Relaxed surfaces of MgZn2S3 (Cmc21)

Miller indices refer to the conventional cell with roughly a = 11.7 Å, b = 6.8 Å, c = 6.4 Å. A slab's termination, or an adsorbate's site, needn't be the most stable one. Unless it was free, the lattice is the bulk crystal's, which may come from another functional.

A (010) slab with H2O added as an adsorbate (2 H, 6 Mg, 1 O, 18 S and 12 Zn atoms), relaxed in r2SCAN with the first 24 atoms held:
39
Lattice="6.3171 0 0 0 11.6435 0 0 0 22.2447" pbc="T T F"
S 3.95 2.007 5.768
S 3.95 9.637 5.768
S 3.812 5.822 5.874
Mg 6.091 5.822 6.403
Zn 6.023 1.948 6.496
Zn 6.023 9.695 6.496
Mg 3.244 0 6.919
Zn 3.265 3.859 6.947
Zn 3.265 7.784 6.947
S 0.769 0 7.058
S 0.87 3.803 7.138
S 0.87 7.84 7.138
S 4.038 3.805 9.219
S 4.038 7.839 9.219
S 3.939 0 9.327
Mg 0.076 0 9.439
Zn 0.064 3.863 9.372
Zn 0.064 7.78 9.372
Mg 3.235 5.822 10.305
Zn 3.222 1.958 10.373
S 0.781 5.822 10.418
Zn 3.222 9.685 10.373
S 0.88 2.017 10.526
S 0.88 9.626 10.526
S 4.016 1.992 12.599
S 4.026 9.641 12.596
S 3.933 5.82 12.69
Zn 0.091 1.973 12.77
Mg 0.094 5.82 12.826
Zn 0.1 9.66 12.776
Zn 2.882 3.858 13.23
Zn 2.886 7.784 13.242
Mg 3.075 11.625 13.691
S 0.676 11.642 13.861
S 0.807 3.807 13.979
S 0.809 7.827 13.98
H 5.207 11.585 15.08
O 4.249 11.601 15.349
H 4.181 0.599 16.062

A (010) slab (6 Mg, 18 S and 12 Zn atoms), relaxed in r2SCAN with the first 24 atoms held:
36
Lattice="6.3171 0 0 0 11.6435 0 0 0 22.2447" pbc="T T F"
S 3.95 2.007 5.768
S 3.95 9.637 5.768
S 3.812 5.822 5.874
Mg 6.091 5.822 6.403
Zn 6.023 1.948 6.496
Zn 6.023 9.695 6.496
Mg 3.244 0 6.919
Zn 3.265 3.859 6.947
Zn 3.265 7.784 6.947
S 0.769 0 7.058
S 0.87 3.803 7.138
S 0.87 7.84 7.138
S 4.038 3.805 9.219
S 4.038 7.839 9.219
S 3.939 0 9.327
Mg 0.076 0 9.439
Zn 0.064 3.863 9.372
Zn 0.064 7.78 9.372
Mg 3.235 5.822 10.305
Zn 3.222 1.958 10.373
S 0.781 5.822 10.418
Zn 3.222 9.685 10.373
S 0.88 2.017 10.526
S 0.88 9.626 10.526
S 4.029 2.016 12.604
S 4.029 9.624 12.606
S 3.921 5.822 12.692
Zn 0.108 1.957 12.798
Mg 0.084 5.823 12.824
Zn 0.107 9.688 12.798
Zn 2.865 3.868 13.247
Zn 2.86 7.774 13.246
Mg 2.932 -0.001 13.337
S 0.655 0.002 13.877
S 0.791 3.814 13.974
S 0.788 7.831 13.976
